Relaxed structures from a DFT study of interstitial He at the stacking fault (4,1) on (0001) in SiC (P63mc); 4H polytype

They can include metastable forms, forms that only their symmetry keeps from distorting, and reference structures, such as a clean host or a free molecule. Many lattices were held, and may come from another functional. Learned potentials proposed many of the starting structures, and made any amorphous part.

A periodic cell with the fault and a point defect at one site (108 C, 1 He and 108 Si atoms), relaxed in r2SCAN:
217
Lattice="9.2277 -5.3276 0 0 10.6552 0 0 0 22.6585" pbc="T T T"
Si 4.614 -2.663 0.002
Si 7.69 -2.664 0.002
Si 0.001 0 0.002
Si 3.076 0.001 0.002
Si 6.152 0 0.002
Si 1.539 2.664 0.002
Si 4.615 2.664 0.002
Si 7.69 2.664 0.002
Si 0.001 5.328 0.002
Si 3.076 5.328 0.002
Si 6.152 5.328 0.002
Si 1.538 7.992 0.002
C 4.614 -2.663 1.894
C 7.69 -2.664 1.894
C 0.001 0 1.894
C 3.077 0 1.895
C 6.152 0.001 1.894
C 1.539 2.664 1.895
C 4.615 2.664 1.895
C 7.691 2.664 1.894
C 0.001 5.328 1.894
C 3.076 5.328 1.894
C 6.153 5.328 1.894
C 1.539 7.992 1.894
Si 6.152 -3.551 2.517
Si 1.539 -0.888 2.517
Si 4.615 -0.888 2.517
Si 7.69 -0.888 2.517
Si 0 1.776 2.517
Si 3.077 1.776 2.518
Si 6.153 1.776 2.518
Si 1.539 4.44 2.518
Si 4.615 4.44 2.518
Si 7.691 4.44 2.517
Si 0.001 7.104 2.517
Si 3.076 7.104 2.517
C 6.152 -3.551 4.403
C 1.538 -0.888 4.403
C 4.615 -0.887 4.403
C 7.69 -0.888 4.403
C 0 1.775 4.404
C 3.077 1.776 4.405
C 6.154 1.776 4.404
C 1.538 4.44 4.405
C 4.615 4.44 4.405
C 7.691 4.439 4.403
C 0.001 7.104 4.403
C 3.076 7.105 4.404
Si 3.077 -1.774 5.033
Si 6.152 -1.776 5.035
Si 1.538 0.888 5.034
Si 4.616 0.888 5.034
Si 7.692 0.887 5.034
Si 0 3.551 5.034
Si 3.077 3.552 5.037
Si 6.153 3.552 5.034
Si 1.539 6.216 5.034
Si 4.614 6.217 5.034
Si 7.688 6.215 5.033
Si 0.001 8.88 5.035
C 3.077 -1.771 6.925
C 6.153 -1.775 6.928
C 1.536 0.888 6.926
C 4.617 0.888 6.926
C 7.695 0.886 6.926
C -0.001 3.549 6.926
C 6.154 3.55 6.926
C 3.077 3.552 6.929
C 1.54 6.218 6.926
C 4.613 6.218 6.926
C 7.686 6.213 6.925
C 0.001 8.88 6.928
Si 9.223 -3.555 7.544
Si 6.159 1.773 7.544
Si 3.077 7.11 7.544
Si 6.15 -3.551 7.552
Si 1.538 -0.886 7.552
Si 4.616 -0.886 7.552
Si 7.692 -0.89 7.553
Si 3.077 1.773 7.551
Si 1.536 4.441 7.55
Si 4.617 4.442 7.551
Si 7.69 4.438 7.552
Si 0.003 7.104 7.553
C 6.149 -3.55 9.441
C 9.205 -3.565 9.431
C 1.536 -0.885 9.441
C 4.618 -0.885 9.441
C 7.691 -0.892 9.441
C 3.077 1.763 9.432
C 6.177 1.762 9.432
C 1.528 4.446 9.431
C 4.626 4.447 9.432
C 7.69 4.436 9.441
C 0.005 7.105 9.441
C 3.077 7.131 9.432
Si 1.492 2.637 10.049
Si 4.662 2.637 10.049
Si 3.077 5.382 10.05
Si 4.619 -2.655 10.07
Si 7.681 -2.664 10.069
Si 3.077 -0.001 10.067
Si 6.158 -0.008 10.07
Si 7.7 2.663 10.07
Si 0 5.328 10.067
Si 6.154 5.328 10.067
Si 9.223 5.32 10.07
Si 1.535 8.001 10.07
He 3.076 3.553 10.705
C 4.615 -2.66 11.958
C 7.687 -2.665 11.958
C 3.077 0.002 11.958
C 6.155 -0.002 11.958
C 1.526 2.657 11.968
C 4.627 2.657 11.969
C 7.693 2.663 11.958
C 0.002 5.328 11.958
C 3.076 5.343 11.969
C 6.151 5.328 11.958
C 9.226 5.326 11.958
C 1.538 7.996 11.958
Si 3.077 -1.772 12.584
Si 6.153 -1.776 12.584
Si 9.225 -1.777 12.587
Si 1.535 0.887 12.587
Si 4.618 0.887 12.587
Si 7.692 0.887 12.584
Si 3.076 3.552 12.642
Si 6.156 3.55 12.587
Si 1.539 6.22 12.587
Si 4.614 6.22 12.587
Si 7.689 6.215 12.584
Si 0.001 8.88 12.585
C 7.691 -4.439 14.473
C 3.076 -1.776 14.473
C 6.152 -1.775 14.473
C 9.227 -1.774 14.476
C 1.539 0.887 14.476
C 4.614 0.887 14.477
C 7.69 0.889 14.473
C 3.076 3.552 14.503
C 6.154 3.553 14.476
C 1.537 6.217 14.476
C 4.616 6.217 14.477
C 0 8.88 14.473
Si 6.154 -3.551 15.105
Si 1.538 -0.889 15.105
Si 4.614 -0.889 15.105
Si 7.689 -0.887 15.105
Si 0.001 1.776 15.105
Si 3.076 1.769 15.113
Si 6.152 1.777 15.105
Si 1.532 4.444 15.113
Si 4.62 4.444 15.113
Si 7.691 4.441 15.105
Si -0.001 7.105 15.105
Si 3.076 7.104 15.105
C 6.153 -3.551 16.997
C 1.538 -0.888 16.998
C 4.614 -0.888 16.998
C 7.689 -0.887 16.998
C 0.001 1.777 16.998
C 3.076 1.775 17.002
C 6.152 1.777 16.998
C 1.537 4.441 17.002
C 4.616 4.441 17.002
C 7.691 4.441 16.997
C -0.001 7.105 16.998
C 3.076 7.104 16.998
Si 7.69 -4.439 17.627
Si 3.076 -1.775 17.627
Si 6.152 -1.775 17.627
Si 9.227 -1.775 17.628
Si 1.537 0.887 17.628
Si 4.615 0.888 17.628
Si 7.69 0.889 17.627
Si 3.076 3.552 17.629
Si 6.154 3.552 17.628
Si 1.538 6.217 17.628
Si 4.615 6.217 17.628
Si 0 8.88 17.627
C 7.69 -4.439 19.519
C 3.076 -1.775 19.519
C 6.152 -1.775 19.519
C 1.538 0.888 19.52
C 4.615 0.888 19.52
C 7.69 0.888 19.519
C 0 3.552 19.52
C 3.076 3.552 19.52
C 6.153 3.552 19.52
C 1.538 6.216 19.52
C 4.614 6.217 19.52
C 0 8.88 19.519
Si 6.152 -3.551 20.144
Si 1.538 -0.887 20.144
Si 4.614 -0.887 20.144
Si 7.69 -0.887 20.144
Si 0 1.776 20.144
Si 3.076 1.776 20.144
Si 6.153 1.776 20.144
Si 1.538 4.44 20.144
Si 4.615 4.44 20.144
Si 7.691 4.44 20.144
Si 0 7.104 20.144
Si 3.076 7.105 20.144
C 6.152 -3.551 22.03
C 1.539 -0.888 22.03
C 4.614 -0.887 22.03
C 7.69 -0.888 22.03
C 0 1.776 22.03
C 3.077 1.776 22.03
C 6.153 1.776 22.03
C 1.538 4.44 22.03
C 4.614 4.44 22.03
C 7.69 4.44 22.03
C 0 7.104 22.03
C 3.076 7.104 22.03

A periodic cell with the fault and a point defect at one site (108 C, 1 He and 108 Si atoms), relaxed in r2SCAN:
217
Lattice="9.2277 -5.3276 0 0 10.6552 0 0 0 22.6585" pbc="T T T"
Si 4.615 -2.664 0.004
Si 7.691 -2.664 0.003
Si 0.002 0 0.003
Si 3.077 0 0.003
Si 6.153 0 0.003
Si 1.539 2.664 0.003
Si 4.615 2.664 0.003
Si 7.691 2.664 0.004
Si 0.001 5.328 0.003
Si 3.077 5.328 0.003
Si 6.153 5.328 0.004
Si 1.539 7.991 0.003
C 4.615 -2.664 1.895
C 7.691 -2.664 1.895
C 0.001 0 1.895
C 3.077 0 1.895
C 6.153 0 1.895
C 1.539 2.664 1.895
C 4.615 2.664 1.895
C 7.691 2.664 1.895
C 0.001 5.327 1.895
C 3.077 5.327 1.895
C 6.153 5.327 1.896
C 1.539 7.991 1.895
Si 6.153 -3.552 2.518
Si 1.539 -0.888 2.518
Si 4.615 -0.888 2.518
Si 7.691 -0.888 2.518
Si 0.001 1.776 2.518
Si 3.077 1.776 2.518
Si 6.153 1.776 2.518
Si 1.539 4.44 2.518
Si 4.615 4.44 2.518
Si 7.691 4.439 2.518
Si 0.001 7.103 2.518
Si 3.077 7.103 2.518
C 6.152 -3.552 4.404
C 1.539 -0.889 4.404
C 4.615 -0.889 4.404
C 7.69 -0.888 4.404
C 0 1.775 4.404
C 3.077 1.775 4.404
C 6.153 1.775 4.404
C 1.539 4.439 4.404
C 4.615 4.439 4.404
C 7.69 4.439 4.404
C 0.001 7.103 4.404
C 3.077 7.103 4.404
Si 3.077 -1.776 5.035
Si 6.153 -1.777 5.035
Si 1.539 0.887 5.034
Si 4.615 0.887 5.034
Si 7.691 0.887 5.035
Si 0 3.551 5.034
Si 3.077 3.551 5.034
Si 6.152 3.551 5.035
Si 1.539 6.216 5.034
Si 4.614 6.215 5.035
Si 7.69 6.215 5.034
Si 0.001 8.879 5.035
C 3.077 -1.776 6.927
C 6.153 -1.777 6.927
C 1.538 0.887 6.926
C 4.616 0.886 6.925
C 7.691 0.887 6.927
C 0 3.551 6.926
C 3.077 3.551 6.926
C 6.152 3.55 6.927
C 1.538 6.217 6.925
C 4.613 6.215 6.927
C 7.688 6.214 6.925
C 0 8.88 6.927
Si 9.226 -3.554 7.547
Si 3.079 1.774 7.547
Si 1.538 4.442 7.547
Si 1.538 -0.888 7.551
Si 4.616 -0.889 7.551
Si 7.691 -0.889 7.551
Si 6.153 1.774 7.551
Si 4.614 4.439 7.551
Si 7.689 4.439 7.551
Si 0.001 7.104 7.551
Si 3.076 7.104 7.551
Si 6.151 7.102 7.551
C 9.224 -3.555 9.431
C 1.538 -0.888 9.439
C 4.616 -0.889 9.438
C 7.69 -0.889 9.439
C 3.081 1.773 9.431
C 6.154 1.774 9.438
C 1.538 4.444 9.431
C 4.614 4.439 9.439
C 7.688 4.438 9.438
C 0.001 7.105 9.438
C 3.076 7.105 9.438
C 6.15 7.101 9.438
Si 1.538 2.663 10.041
Si 4.614 -2.664 10.066
Si 7.688 -2.666 10.062
Si 3.079 -0.002 10.062
Si 6.153 -0.001 10.066
Si 4.617 2.662 10.061
Si 7.69 2.663 10.066
Si 0.001 5.33 10.061
Si 3.076 5.33 10.061
Si 6.151 5.327 10.066
Si 9.225 5.326 10.061
Si 1.538 7.992 10.066
C 9.224 0.009 11.95
C 1.538 2.664 11.905
C 4.614 -2.664 11.955
C 7.68 -2.666 11.95
C 3.083 -0.008 11.95
C 6.152 0 11.956
C 4.624 2.662 11.95
C 7.69 2.663 11.955
C 3.08 5.337 11.95
C 6.153 5.328 11.956
C 9.222 5.319 11.95
C 1.539 7.991 11.956
Si 7.69 -4.44 12.583
Si 6.148 -1.775 12.583
Si 9.205 -1.763 12.563
Si 1.538 0.862 12.563
Si 4.615 0.887 12.583
Si 7.687 0.891 12.583
Si 3.099 3.564 12.563
Si 6.157 3.553 12.583
Si 1.538 6.216 12.582
Si 4.618 6.219 12.583
Si -0.001 8.874 12.583
Si 3.078 8.874 12.583
He 1.538 2.664 13.841
C 6.145 -1.775 14.472
C 9.188 -1.753 14.488
C 1.539 0.841 14.488
C 4.623 0.883 14.473
C 7.686 0.894 14.472
C 9.226 3.545 14.472
C 3.117 3.575 14.488
C 6.16 3.553 14.472
C 1.539 6.226 14.473
C 4.619 6.221 14.472
C 7.682 6.21 14.473
C 3.079 8.873 14.472
Si 9.206 -3.565 15.122
Si 6.15 -3.548 15.104
Si 4.612 -0.892 15.104
Si 7.67 -0.876 15.111
Si 3.099 1.763 15.122
Si 6.155 1.78 15.104
Si 9.224 1.775 15.104
Si 7.693 4.436 15.104
Si 1.539 4.465 15.122
Si 4.635 4.451 15.111
Si 3.081 7.103 15.104
Si 1.539 9.744 15.111
C 6.153 -3.55 16.998
C 9.225 -3.554 17.007
C 4.613 -0.888 16.998
C 7.684 -0.884 17.003
C 3.08 1.774 17.007
C 6.152 1.778 16.998
C 1.539 4.444 17.007
C 4.621 4.444 17.003
C 7.692 4.44 16.998
C 0 7.103 16.998
C 3.078 7.102 16.998
C 1.539 9.76 17.003
Si 3.077 -1.778 17.63
Si 6.151 -1.775 17.63
Si 9.225 -1.774 17.628
Si 1.539 0.884 17.629
Si 4.618 0.887 17.632
Si 7.689 0.89 17.63
Si 3.08 3.554 17.628
Si 6.155 3.553 17.63
Si 1.539 6.219 17.632
Si 4.617 6.217 17.63
Si 7.688 6.214 17.632
Si 0.001 8.878 17.63
C 7.69 -4.44 19.523
C 3.078 -1.776 19.522
C 6.152 -1.776 19.522
C 1.539 0.888 19.521
C 4.617 0.887 19.523
C 7.691 0.889 19.522
C 0.001 3.552 19.521
C 3.078 3.553 19.521
C 6.154 3.552 19.522
C 1.539 6.218 19.523
C 4.615 6.217 19.522
C 0.001 8.879 19.522
Si 6.153 -3.551 20.147
Si 1.539 -0.888 20.145
Si 4.615 -0.888 20.147
Si 7.691 -0.887 20.145
Si 0.001 1.776 20.144
Si 3.078 1.776 20.144
Si 6.154 1.776 20.146
Si 1.539 4.44 20.144
Si 4.616 4.44 20.145
Si 7.691 4.439 20.147
Si 0.001 7.104 20.147
Si 3.078 7.104 20.147
C 6.153 -3.552 22.032
C 1.539 -0.888 22.031
C 4.615 -0.888 22.032
C 7.691 -0.888 22.031
C 0.001 1.776 22.031
C 3.077 1.776 22.031
C 6.153 1.776 22.032
C 1.539 4.44 22.031
C 4.615 4.44 22.031
C 7.691 4.44 22.032
C 0.001 7.104 22.032
C 3.077 7.104 22.032

A periodic cell with the fault and a point defect at one site (108 C, 1 He and 108 Si atoms), relaxed in r2SCAN:
217
Lattice="9.2277 -5.3276 0 0 10.6552 0 0 0 22.6585" pbc="T T T"
Si 4.614 -2.664 0.004
Si 7.69 -2.664 0.005
Si 0 0 0.004
Si 3.076 0 0.003
Si 6.152 0 0.003
Si 1.538 2.663 0.003
Si 4.614 2.663 0.002
Si 7.69 2.664 0.003
Si 0 5.328 0.004
Si 3.076 5.328 0.003
Si 6.152 5.328 0.003
Si 1.538 7.991 0.005
C 4.614 -2.664 1.896
C 7.69 -2.664 1.897
C 0 0 1.896
C 3.076 0 1.896
C 6.152 0 1.896
C 1.538 2.663 1.896
C 4.614 2.664 1.895
C 7.69 2.664 1.896
C 0 5.327 1.896
C 3.076 5.327 1.896
C 6.152 5.327 1.896
C 1.538 7.991 1.897
Si 6.152 -3.552 2.52
Si 1.538 -0.888 2.52
Si 4.614 -0.888 2.52
Si 7.69 -0.888 2.52
Si 0 1.776 2.52
Si 3.076 1.776 2.519
Si 6.152 1.776 2.519
Si 1.538 4.439 2.52
Si 4.614 4.439 2.519
Si 7.69 4.439 2.52
Si 0 7.103 2.52
Si 3.076 7.103 2.52
C 6.152 -3.552 4.407
C 1.538 -0.888 4.407
C 4.614 -0.888 4.406
C 7.69 -0.888 4.407
C 0 1.776 4.407
C 3.076 1.776 4.406
C 6.152 1.776 4.406
C 1.538 4.44 4.406
C 4.614 4.439 4.406
C 7.69 4.439 4.406
C 0 7.103 4.407
C 3.076 7.103 4.407
Si 7.69 -4.44 5.037
Si 3.076 -1.776 5.037
Si 6.152 -1.776 5.037
Si 1.538 0.888 5.037
Si 4.614 0.888 5.037
Si 7.69 0.888 5.037
Si 0 3.552 5.037
Si 3.076 3.551 5.037
Si 6.152 3.552 5.037
Si 1.538 6.215 5.037
Si 4.614 6.215 5.037
Si 0 8.879 5.037
C 7.69 -4.44 6.93
C 3.076 -1.776 6.93
C 6.152 -1.776 6.93
C 1.538 0.888 6.93
C 4.614 0.888 6.929
C 7.69 0.888 6.93
C 0 3.552 6.93
C 3.076 3.552 6.929
C 6.152 3.552 6.929
C 1.538 6.215 6.93
C 4.614 6.216 6.93
C 0 8.879 6.93
Si 6.152 -3.552 7.554
Si 1.538 -0.888 7.554
Si 4.614 -0.887 7.553
Si 7.69 -0.888 7.554
Si 0 1.776 7.554
Si 3.076 1.776 7.554
Si 6.152 1.776 7.554
Si 1.539 4.439 7.553
Si 4.614 4.44 7.554
Si 7.69 4.44 7.553
Si 0 7.103 7.554
Si 3.076 7.104 7.554
C 6.152 -3.551 9.441
C 1.538 -0.888 9.441
C 4.614 -0.887 9.44
C 7.691 -0.888 9.441
C 0 1.776 9.441
C 3.076 1.776 9.441
C 6.152 1.776 9.441
C 1.539 4.439 9.44
C 4.614 4.44 9.441
C 7.689 4.439 9.44
C 0.001 7.103 9.441
C 3.076 7.104 9.441
Si 4.614 -2.662 10.066
Si 7.69 -2.664 10.067
Si 3.076 0 10.067
Si 6.152 0 10.067
Si 1.538 2.663 10.067
Si 4.614 2.664 10.069
Si 7.69 2.663 10.066
Si 0.002 5.327 10.066
Si 3.077 5.328 10.067
Si 6.152 5.328 10.067
Si 9.226 5.327 10.066
Si 1.538 7.991 10.067
C 4.614 -2.659 11.953
C 7.69 -2.664 11.956
C 3.075 0 11.954
C 6.154 0 11.954
C 1.538 2.662 11.954
C 4.614 2.664 11.957
C 7.691 2.662 11.954
C 0.004 5.325 11.953
C 3.077 5.329 11.954
C 6.151 5.329 11.954
C 9.224 5.325 11.953
C 1.538 7.991 11.956
Si 7.688 -4.439 12.581
Si 3.075 -1.775 12.581
Si 6.153 -1.774 12.581
Si 1.533 0.885 12.574
Si 4.614 0.886 12.582
Si 7.695 0.885 12.574
Si 0.001 3.55 12.581
Si 3.075 3.553 12.582
Si 6.154 3.553 12.582
Si 1.54 6.216 12.581
Si 4.614 6.222 12.574
Si 0 8.878 12.581
C 7.687 -4.439 14.47
C 3.074 -1.774 14.47
C 6.155 -1.774 14.47
C 1.519 0.877 14.46
C 4.614 0.881 14.467
C 7.709 0.877 14.46
C 0.001 3.549 14.47
C 3.07 3.555 14.467
C 6.158 3.555 14.467
C 1.541 6.217 14.47
C 4.614 6.238 14.46
C 0 8.876 14.47
Si 9.221 -3.553 15.102
Si 6.154 -3.545 15.102
Si 4.614 -0.889 15.1
Si 7.695 -0.893 15.102
Si 3.038 1.754 15.085
Si 6.19 1.754 15.085
Si 1.537 4.44 15.099
Si 7.691 4.44 15.099
Si 4.614 4.484 15.085
Si 0.007 7.102 15.102
Si 3.074 7.11 15.102
Si 1.534 9.762 15.102
He 4.614 2.665 15.938
C 9.225 -3.553 16.995
C 6.153 -3.548 16.995
C 4.614 -0.894 16.994
C 7.693 -0.89 16.995
C 3.051 1.761 17.001
C 6.177 1.761 17.002
C 1.533 4.443 16.994
C 7.696 4.443 16.994
C 4.614 4.469 17.001
C 0.004 7.102 16.995
C 3.075 7.107 16.995
C 1.536 9.765 16.995
Si 7.689 -4.438 17.625
Si 3.074 -1.775 17.625
Si 6.154 -1.775 17.625
Si 1.528 0.882 17.633
Si 4.614 0.876 17.63
Si 7.7 0.882 17.633
Si 0 3.55 17.625
Si 3.066 3.558 17.63
Si 6.163 3.558 17.63
Si 1.54 6.217 17.625
Si 4.614 6.227 17.633
Si 0.001 8.877 17.625
C 7.688 -4.44 19.519
C 3.075 -1.775 19.519
C 6.153 -1.775 19.519
C 1.534 0.885 19.524
C 4.614 0.887 19.52
C 7.694 0.885 19.524
C 0.001 3.55 19.519
C 3.075 3.552 19.52
C 6.153 3.552 19.52
C 1.539 6.216 19.519
C 4.614 6.221 19.524
C 0 8.878 19.519
Si 6.152 -3.55 20.146
Si 9.226 -3.553 20.146
Si 4.614 -0.889 20.145
Si 7.691 -0.889 20.146
Si 3.074 1.775 20.143
Si 6.154 1.775 20.143
Si 1.537 4.44 20.145
Si 4.614 4.442 20.143
Si 7.691 4.44 20.145
Si 0.002 7.103 20.146
Si 3.076 7.105 20.146
Si 1.537 9.766 20.146
C 6.152 -3.551 22.032
C 9.227 -3.552 22.032
C 1.538 -0.889 22.032
C 4.614 -0.889 22.031
C 7.69 -0.889 22.032
C 3.076 1.776 22.03
C 6.152 1.775 22.03
C 1.538 4.439 22.031
C 4.614 4.44 22.03
C 7.69 4.44 22.031
C 0.001 7.104 22.032
C 3.075 7.104 22.032

A periodic cell with the fault and a point defect at one site (108 C, 1 He and 108 Si atoms), relaxed in r2SCAN:
217
Lattice="9.2277 -5.3276 0 0 10.6552 0 0 0 22.6585" pbc="T T T"
Si 4.616 -2.656 0.002
Si 7.682 -2.664 0.002
Si 3.076 0 -0.001
Si 6.156 -0.005 0.002
Si 9.226 0.001 0
Si 7.696 2.663 0.002
Si 6.152 5.329 0
Si 9.223 5.323 0.002
Si 1.535 7.999 0.002
He 3.075 3.553 0.839
C 4.614 -2.66 1.896
C 7.686 -2.664 1.896
C 3.076 -0.005 1.894
C 6.154 -0.001 1.896
C 9.222 0.004 1.895
C 1.513 2.65 1.903
C 4.639 2.65 1.903
C 7.693 2.664 1.896
C 6.157 5.331 1.895
C 9.225 5.326 1.896
C 3.076 5.358 1.903
C 1.537 7.996 1.896
Si 9.218 -3.556 2.529
Si 6.15 -3.55 2.52
Si 1.536 -0.887 2.52
Si 4.615 -0.887 2.52
Si 7.689 -0.889 2.52
Si 3.076 1.764 2.526
Si 6.161 1.771 2.528
Si 1.527 4.447 2.526
Si 4.624 4.447 2.526
Si 7.69 4.439 2.52
Si 0.001 7.106 2.52
Si 3.076 7.116 2.528
C 6.151 -3.551 4.408
C 9.223 -3.554 4.414
C 1.537 -0.887 4.408
C 4.614 -0.887 4.408
C 7.69 -0.888 4.408
C 3.076 1.775 4.41
C 6.156 1.774 4.413
C 1.537 4.441 4.41
C 4.615 4.441 4.41
C 7.689 4.44 4.408
C 0.001 7.104 4.408
C 3.076 7.109 4.414
Si 3.076 -1.772 5.042
Si 6.152 -1.775 5.039
Si 9.226 -1.777 5.041
Si 1.536 0.888 5.041
Si 4.616 0.888 5.041
Si 7.692 0.887 5.042
Si 3.076 3.552 5.038
Si 6.153 3.551 5.041
Si 1.538 6.218 5.041
Si 4.613 6.218 5.041
Si 7.687 6.215 5.042
Si 0 8.88 5.039
C 3.076 -1.774 6.934
C 6.152 -1.776 6.933
C 1.537 0.888 6.933
C 4.614 0.888 6.933
C 7.691 0.887 6.934
C 0 3.552 6.933
C 3.076 3.552 6.932
C 6.152 3.552 6.933
C 1.538 6.216 6.933
C 4.613 6.216 6.933
C 7.688 6.215 6.934
C 0 8.88 6.933
Si 6.151 -3.551 7.558
Si 9.227 -3.552 7.557
Si 1.537 -0.887 7.558
Si 4.614 -0.887 7.558
Si 7.69 -0.888 7.558
Si 3.076 1.776 7.556
Si 6.152 1.776 7.557
Si 1.538 4.44 7.556
Si 4.614 4.44 7.556
Si 7.689 4.439 7.558
Si 0 7.104 7.558
Si 3.076 7.105 7.557
C 6.151 -3.552 9.445
C 1.538 -0.888 9.445
C 4.614 -0.888 9.445
C 7.689 -0.888 9.445
C 0 1.775 9.444
C 3.076 1.776 9.444
C 6.152 1.776 9.444
C 1.538 4.439 9.444
C 4.614 4.439 9.444
C 7.69 4.439 9.444
C 0 7.103 9.445
C 3.076 7.103 9.444
Si 4.614 -2.664 10.071
Si 7.689 -2.664 10.071
Si 0 0 10.07
Si 3.076 0 10.07
Si 6.152 0 10.071
Si 1.538 2.664 10.07
Si 4.614 2.664 10.07
Si 7.69 2.664 10.07
Si 0 5.327 10.07
Si 3.076 5.327 10.07
Si 6.152 5.327 10.07
Si 1.538 7.991 10.07
C 4.614 -2.664 11.958
C 7.689 -2.664 11.958
C 0 -0.001 11.958
C 3.076 0 11.958
C 6.151 0 11.958
C 1.538 2.663 11.958
C 4.613 2.663 11.958
C 7.689 2.663 11.958
C 0 5.327 11.958
C 3.076 5.327 11.958
C 6.152 5.327 11.958
C 1.538 7.991 11.958
Si 7.689 -4.44 12.583
Si 3.076 -1.776 12.583
Si 6.151 -1.776 12.583
Si 1.538 0.888 12.583
Si 4.613 0.888 12.583
Si 7.69 0.887 12.583
Si 0 3.551 12.583
Si 3.076 3.551 12.583
Si 6.151 3.551 12.583
Si 1.538 6.215 12.583
Si 4.613 6.215 12.583
Si 0 8.879 12.583
C 7.689 -4.44 14.47
C 3.075 -1.776 14.47
C 6.151 -1.776 14.47
C 1.537 0.888 14.471
C 4.613 0.888 14.471
C 7.69 0.887 14.47
C 0 3.551 14.47
C 3.075 3.551 14.471
C 6.151 3.551 14.47
C 1.538 6.215 14.47
C 4.613 6.215 14.471
C -0.001 8.879 14.47
Si 6.151 -3.552 15.1
Si 1.537 -0.888 15.1
Si 4.614 -0.888 15.1
Si 7.689 -0.888 15.1
Si -0.001 1.775 15.101
Si 3.075 1.776 15.101
Si 6.152 1.775 15.101
Si 1.538 4.439 15.101
Si 4.613 4.439 15.101
Si 7.689 4.439 15.1
Si 0 7.103 15.1
Si 3.075 7.103 15.101
C 6.151 -3.552 16.992
C 9.227 -3.552 16.993
C 1.537 -0.888 16.992
C 4.614 -0.888 16.992
C 7.689 -0.889 16.992
C 3.076 1.776 16.994
C 6.152 1.775 16.993
C 1.538 4.44 16.994
C 4.613 4.44 16.994
C 7.689 4.439 16.992
C 0 7.104 16.992
C 3.076 7.104 16.993
Si 3.075 -1.774 17.621
Si 6.151 -1.776 17.622
Si 1.537 0.888 17.622
Si 4.614 0.888 17.622
Si 7.691 0.887 17.621
Si -0.001 3.551 17.622
Si 3.075 3.552 17.625
Si 6.151 3.551 17.622
Si 1.538 6.216 17.622
Si 4.613 6.216 17.622
Si 7.688 6.215 17.621
Si 0 8.879 17.622
C 3.076 -1.771 19.513
C 6.151 -1.776 19.515
C 9.227 -1.777 19.514
C 1.536 0.888 19.514
C 4.615 0.888 19.514
C 7.693 0.886 19.513
C 3.075 3.552 19.518
C 6.152 3.551 19.514
C 1.539 6.217 19.514
C 4.612 6.217 19.514
C 7.685 6.214 19.513
C -0.001 8.88 19.515
Si 6.15 -3.551 20.14
Si 9.222 -3.555 20.133
Si 1.536 -0.886 20.14
Si 4.615 -0.886 20.14
Si 7.69 -0.889 20.14
Si 3.075 1.774 20.142
Si 6.157 1.773 20.133
Si 1.536 4.441 20.142
Si 4.615 4.441 20.142
Si 7.689 4.438 20.14
Si 0.001 7.104 20.14
Si 3.075 7.11 20.133
C 6.148 -3.55 22.028
C 9.208 -3.562 22.018
C 1.535 -0.885 22.028
C 4.616 -0.885 22.028
C 7.69 -0.891 22.028
C 3.076 1.77 22.026
C 6.171 1.765 22.018
C 1.532 4.444 22.026
C 4.619 4.444 22.026
C 7.689 4.437 22.028
C 0.003 7.105 22.028
C 3.075 7.127 22.018
Si 1.499 2.642 22.644
Si 4.652 2.642 22.644
Si 3.076 5.373 22.644
